Relaxed surfaces of ZrV3C (Pnma)

Miller indices refer to the conventional cell with roughly a = 7.9 Å, b = 3.1 Å, c = 10.6 Å. A slab's termination, or an adsorbate's site, needn't be the most stable one. Unless it was free, the lattice is the bulk crystal's, which may come from another functional.

A (103) slab (16 C, 48 V and 16 Zr atoms), relaxed in r2SCAN:
80
Lattice="3.121 0 0 0 25.911 0 0 0 27.7605" pbc="T T F"
V 0.78 2.167 7.724
V 0.78 15.63 7.945
V 2.341 20.258 8.164
V 2.341 3.983 8.384
V 0.78 7.655 8.384
Zr 2.341 10.06 8.381
V 2.341 17.475 8.438
C 2.341 6.291 8.665
Zr 2.341 22.93 8.663
C 2.341 1.875 9.12
C 0.78 21.238 9.321
Zr 0.78 25.856 9.445
V 0.78 19.011 9.604
V 0.78 5.535 9.711
V 2.341 15.151 9.653
Zr 0.78 12.616 9.775
C 0.78 16.698 9.803
V 0.78 2.915 10.117
V 2.341 7.566 10.365
V 0.78 9.446 10.69
V 2.341 20.729 10.675
V 0.78 22.708 10.989
V 2.341 1.466 11.321
C 2.341 13.529 11.456
V 0.78 15.085 11.506
Zr 2.341 17.537 11.477
V 2.341 24.591 11.64
V 2.341 11.221 11.651
Zr 2.341 4.387 12.012
C 2.341 8.965 12.185
C 0.78 2.527 12.439
Zr 0.78 7.105 12.691
V 0.78 0.253 12.848
V 0.78 12.833 12.807
V 2.341 22.309 12.945
C 0.78 23.839 12.995
Zr 0.78 19.889 13.071
V 0.78 10.054 13.251
V 2.341 14.761 13.441
V 2.341 2.009 13.89
V 0.78 16.702 13.87
V 0.78 3.949 14.32
V 2.341 8.657 14.51
Zr 2.341 24.733 14.69
C 2.341 20.782 14.766
V 0.78 22.313 14.816
V 2.341 18.458 14.912
V 2.341 5.878 14.953
Zr 2.341 11.606 15.07
C 2.341 16.184 15.322
C 0.78 9.746 15.575
Zr 0.78 14.323 15.748
V 0.78 7.49 16.11
V 0.78 20.031 16.12
Zr 0.78 1.174 16.283
V 2.341 3.626 16.254
C 0.78 5.182 16.304
V 0.78 17.245 16.439
V 2.341 21.914 16.772
V 2.341 9.265 17.071
V 0.78 23.893 17.085
V 0.78 11.145 17.396
V 2.341 15.795 17.644
C 2.341 2.013 17.957
Zr 2.341 6.095 17.986
V 2.341 13.176 18.049
V 0.78 3.559 18.107
V 2.341 25.611 18.157
Zr 2.341 18.766 18.316
C 2.341 23.384 18.439
C 0.78 16.836 18.64
C 0.78 12.42 19.096
Zr 0.78 21.692 19.097
V 0.78 1.236 19.322
Zr 0.78 8.651 19.38
V 2.341 11.056 19.377
V 0.78 14.728 19.376
V 0.78 24.364 19.596
V 2.341 3.081 19.816
V 2.341 16.544 20.036

A (013) slab (20 C, 60 V and 20 Zr atoms), relaxed in r2SCAN:
100
Lattice="7.8859 0 0 0 14.1195 0 0 0 26.3012" pbc="T T F"
V 1.275 2.696 7.689
V 2.668 9.755 7.689
C 0.993 0.752 7.858
C 2.95 7.812 7.858
Zr 1.552 5.997 8.014
Zr 2.391 13.057 8.014
V 3.059 1.565 8.437
V 0.884 8.625 8.437
V 4.285 6.336 8.474
V 7.543 13.396 8.474
V 7.099 1.726 8.581
V 3.559 4 8.573
V 4.73 8.785 8.581
V 0.384 11.059 8.573
Zr 6.518 4.55 8.92
Zr 5.311 11.609 8.92
C 5.037 2.609 9.348
C 6.792 9.668 9.348
V 5.136 0.417 9.481
V 6.692 7.477 9.481
V 1.14 0.836 9.951
C 2.876 5.723 10.01
V 2.803 7.896 9.951
C 1.067 12.782 10.01
Zr 1.371 3.789 10.321
Zr 2.572 10.848 10.321
V 0.821 6.539 10.703
V 3.122 13.598 10.703
V 3.589 1.963 10.838
V 4.321 4.265 10.785
V 0.354 9.023 10.838
V 7.507 11.325 10.785
V 4.798 6.729 10.893
V 7.031 13.789 10.893
Zr 6.5 2.459 11.276
Zr 5.328 9.518 11.276
C 4.993 0.514 11.644
C 6.836 7.573 11.644
V 6.714 5.381 11.761
V 5.115 12.441 11.761
V 2.766 5.821 12.181
V 1.177 12.881 12.181
C 2.887 3.641 12.338
C 1.056 10.7 12.338
Zr 1.391 1.723 12.724
Zr 2.552 8.783 12.724
V 4.324 2.197 13.143
V 0.827 4.475 13.075
V 7.505 9.256 13.143
V 3.116 11.535 13.075
V 4.77 4.654 13.226
V 0.381 6.933 13.158
V 7.059 11.714 13.226
V 3.562 13.993 13.158
Zr 6.495 0.347 13.578
Zr 5.333 7.406 13.578
C 6.83 5.489 13.963
C 4.999 12.548 13.963
V 6.709 3.308 14.12
V 5.12 10.368 14.12
V 2.771 3.748 14.54
V 1.172 10.808 14.54
C 2.893 1.556 14.657
C 1.05 8.616 14.657
Zr 2.558 6.671 15.025
Zr 1.385 13.731 15.025
V 0.855 2.4 15.408
V 3.088 9.46 15.408
V 4.297 0.107 15.463
V 0.378 4.864 15.516
V 7.532 7.167 15.463
V 3.564 11.924 15.516
V 4.764 2.591 15.598
V 7.065 9.651 15.598
Zr 5.314 5.341 15.98
Zr 6.515 12.4 15.98
V 6.746 1.233 16.35
C 6.819 3.407 16.291
V 5.083 8.293 16.35
C 5.01 10.467 16.291
V 2.75 1.653 16.82
V 1.193 8.712 16.82
C 1.094 6.521 16.953
C 2.849 13.58 16.953
Zr 2.575 4.58 17.382
Zr 1.368 11.639 17.382
V 0.787 0.344 17.72
V 7.502 5.13 17.729
V 3.156 7.404 17.72
V 4.327 12.189 17.729
V 0.342 2.793 17.827
V 3.601 9.853 17.827
V 4.827 0.505 17.864
V 7.002 7.564 17.864
Zr 5.495 3.132 18.287
Zr 6.334 10.192 18.287
C 6.892 1.318 18.443
C 4.936 8.378 18.443
V 5.218 6.434 18.612
V 6.611 13.494 18.612

A (210) slab (20 C, 60 V and 20 Zr atoms), relaxed in r2SCAN:
100
Lattice="10.0573 0 0 0 10.5685 0 0 0 27.0093" pbc="T T F"
V 8.408 7.724 7.725
V 3.379 8.129 7.725
V 5.838 7.855 7.751
V 0.809 7.998 7.751
V 6.655 0.809 8.289
V 1.626 4.475 8.289
Zr 4.401 5.47 8.283
Zr 9.43 10.383 8.283
C 2.323 6.587 8.68
C 7.351 9.266 8.68
Zr 2.703 0.257 8.764
C 4.806 1.384 8.827
C 9.835 3.9 8.827
Zr 7.731 5.027 8.764
V 0.163 6.119 9.089
V 5.192 9.734 9.089
V 8.618 2.398 9.597
V 3.589 2.887 9.597
V 1.151 2.486 9.746
V 6.18 2.798 9.746
V 3.943 7.736 9.945
V 8.972 8.117 9.945
V 6.492 7.673 9.959
V 1.463 8.18 9.959
V 4.857 0.845 10.798
V 9.886 4.44 10.798
Zr 2.505 5.428 10.784
Zr 7.534 10.425 10.784
C 2.779 1.378 10.993
C 7.807 3.906 10.993
Zr 0.631 0.199 11.221
Zr 5.66 5.086 11.221
C 0.371 6.7 11.155
C 5.399 9.153 11.155
V 8.312 6.141 11.442
V 3.284 9.712 11.442
V 6.714 2.377 12.146
V 1.685 2.907 12.146
V 9.247 2.484 12.165
V 4.218 2.801 12.165
V 4.507 7.638 12.421
V 1.988 7.78 12.415
V 7.017 8.072 12.415
V 9.536 8.215 12.421
V 2.906 0.852 13.122
V 7.935 4.432 13.122
Zr 0.539 5.48 13.284
Zr 5.568 10.373 13.284
C 0.811 1.391 13.444
C 5.84 3.894 13.444
C 8.464 6.675 13.565
C 3.435 9.178 13.565
Zr 8.736 0.196 13.726
Zr 3.707 5.088 13.726
V 6.368 6.137 13.887
V 1.34 9.716 13.887
V 4.768 2.353 14.589
V 7.287 2.496 14.594
V 2.258 2.788 14.594
V 9.797 2.931 14.589
V 0.028 7.768 14.844
V 5.057 8.085 14.844
V 2.561 7.661 14.863
V 7.59 8.192 14.863
V 0.962 0.857 15.567
V 5.991 4.428 15.567
Zr 8.644 5.483 15.788
Zr 3.615 10.37 15.788
C 8.904 1.416 15.854
C 3.876 3.868 15.854
C 6.496 6.662 16.016
C 1.467 9.19 16.016
Zr 6.77 0.144 16.225
Zr 1.741 5.141 16.225
V 4.418 6.129 16.211
V 9.446 9.724 16.211
V 2.783 2.388 17.05
V 5.332 2.451 17.064
V 0.303 2.833 17.064
V 7.812 2.896 17.05
V 8.124 7.77 17.264
V 3.095 8.083 17.264
V 0.657 7.682 17.412
V 5.686 8.171 17.412
V 9.112 0.835 17.92
V 4.083 4.449 17.92
Zr 6.572 5.541 18.245
C 4.469 6.669 18.183
C 9.497 9.184 18.183
Zr 1.544 10.311 18.245
C 6.952 1.303 18.33
C 1.924 3.981 18.33
Zr 4.874 0.186 18.727
Zr 9.902 5.098 18.727
V 2.62 6.094 18.721
V 7.649 9.759 18.721
V 0.867 2.44 19.284
V 3.437 2.571 19.258
V 8.466 2.714 19.258
V 5.896 2.844 19.284

A (203) slab (16 C, 48 V and 16 Zr atoms), relaxed in r2SCAN:
80
Lattice="3.121 0 0 0 31.7248 0 0 0 28.112" pbc="T T F"
V 0.78 30.157 7.771
V 0.78 23.391 8.608
Zr 0.78 26.742 8.647
V 2.341 -0.002 8.828
V 2.341 29.139 9.252
V 2.341 2.71 9.415
Zr 0.78 20.671 9.567
C 2.341 22.547 9.819
V 2.341 24.823 9.887
C 0.78 30.56 9.885
V 0.78 17.256 10.167
V 0.78 1.101 10.411
C 2.341 27.08 10.477
Zr 2.341 5.095 10.671
C 0.78 3.296 10.824
V 0.78 28.527 11.017
V 0.78 23.251 11.092
V 0.78 10.45 11.231
Zr 0.78 13.718 11.195
V 2.341 18.729 11.232
V 0.78 25.962 11.523
V 2.341 16.13 11.684
Zr 2.341 30.854 11.742
V 2.341 21.502 11.781
V 2.341 2.416 11.967
Zr 0.78 7.648 12.174
C 0.78 17.581 12.293
C 2.341 9.577 12.424
V 2.341 11.849 12.505
V 2.341 27.589 12.746
V 0.78 4.194 12.854
V 0.78 19.867 12.868
C 2.341 14.103 13.016
C 0.78 22.175 13.158
Zr 2.341 24.103 13.313
V 0.78 15.569 13.467
V 0.78 10.276 13.722
V 0.78 29.3 13.734
Zr 0.78 0.897 13.962
V 2.341 5.801 13.998
V 0.78 13.002 14.114
Zr 2.341 17.906 14.15
V 2.341 8.527 14.39
V 2.341 21.227 14.378
V 2.341 3.233 14.645
Zr 0.78 26.425 14.799
C 2.341 28.353 14.954
C 0.78 4.7 15.096
V 2.341 30.661 15.244
V 2.341 14.609 15.258
V 0.78 22.938 15.366
V 0.78 6.953 15.607
C 0.78 9.226 15.688
C 2.341 1.221 15.819
Zr 2.341 11.155 15.938
V 0.78 16.387 16.145
V 0.78 29.026 16.331
V 0.78 2.673 16.428
Zr 0.78 19.674 16.37
V 2.341 24.566 16.589
V 0.78 0.074 16.88
Zr 2.341 5.085 16.917
V 2.341 8.353 16.881
V 2.341 27.277 17.02
V 2.341 22.001 17.095
C 2.341 15.507 17.288
Zr 0.78 13.708 17.441
C 0.78 23.447 17.635
V 2.341 17.702 17.701
V 2.341 1.546 17.945
C 2.341 19.968 18.227
V 0.78 25.704 18.225
C 0.78 27.98 18.293
Zr 2.341 29.856 18.545
V 0.78 16.093 18.697
V 0.78 21.388 18.86
V 0.78 18.804 19.284
Zr 2.341 23.785 19.465
V 2.341 27.137 19.504
V 2.341 20.37 20.341
